Trigonal CaLaNb2O6 from first principles

CaLaNb2O6 was built from CaLaTi2O6 (R32; itself a constructed crystal) by replacing Ti by Nb.

How was it computed?
We optimised the atoms and lattice with plane-wave r2SCAN in our DFT code, keeping the symmetry. For comparison we relaxed it with the hybrid HSE06 (our DFT code), PBEsol (our DFT code) and the hybrid HSE12s+SOC (our DFT code).

Computing times, on virtual CPUs of a shared AMD EPYC server
Method | k-points | One run
r2SCAN (our DFT code) | 7×7×7 | 58 s on 1 CPU
r2SCAN (VASP) | 7×7×7 | not given
PBEsol (our DFT code) | 7×7×7 | 31 s on 1 CPU
r2SCAN (our DFT code, second run) | 7×7×7 | 33 s on 1 CPU
MS-PBEl (VASP) | 7×7×7 | not given
HSE06 (our DFT code) | 7×7×7 | 55 s on 6 CPUs
HSE12s+SOC (our DFT code) | 7×7×7 | 3.9 min on 16 CPUs
PBEsol+DMFT (w2dynamics) | 8×8×8 | not given
One run is the wall time to compute the 10-atom cell from scratch, at fixed geometry with those k-points, plus any analysis of its bands, orbitals and charges, which differs between methods. DMFT's k-points and times are for primitive cells, which can have fewer atoms, and one run covers its bands and all the iterations of its loop.

HSE06 tends to make a metal's bands too wide and its moments too large, so a GGA is often nearer to measurement. HSE12s+SOC tends to make a metal's bands too wide and its moments too large, so a GGA is often nearer to measurement. HSE12s is a refit of the screened hybrid HSE06, with more exact exchange of half the range. The density of states is a broadened average over interpolated bands, and can be 20% or more from the value at the Fermi level itself.

What does the calculation predict?
Formation energy (eV/atom): r2SCAN gives −3.030, HSE06 gives −2.810, PBEsol gives −2.874
Volume per atom (Å³): r2SCAN gives 12.82, HSE06 gives 12.67, PBEsol gives 12.60, HSE12s+SOC gives 12.55
Density of states at E_F (states/eV per atom): r2SCAN gives 0.48, HSE06 gives 0.37, PBEsol gives 0.46, HSE12s+SOC gives 0.42
Highest phonon at Γ (cm⁻¹): PBEsol gives 664

It has no band gap in r2SCAN, and the states at the Fermi level are mainly Nb d. It has none in HSE06 or HSE12s+SOC either. Dynamical mean-field theory (PBEsol+DMFT in w2dynamics; U = 3.1 eV and J = 0.48 eV on Nb d; a static U of 8 eV on O p; no 4f states) describes the paramagnet at 600 K. Such results depend on U and J, and some true Mott insulators stay metals. The paramagnet is a Fermi liquid. It has a mass enhancement of 1.4 and no large unscreened d moment.

What is known of its stability?
At 0 K, PBEsol finds it unstable, with imaginary vibration at the zone centre (down to 57i cm⁻¹).

Where are the atoms?
Trigonal, R32 (No. 155, hexagonal axes), with a = 5.728 Å, c = 13.540 Å
O 9d (0, 0.4187, 0), 9e (0, 0.5689, 1/2)
Ca 3a (0, 0, 0)
Nb 6c (0, 0, 0.2513)
La 3b (0, 0, 1/2)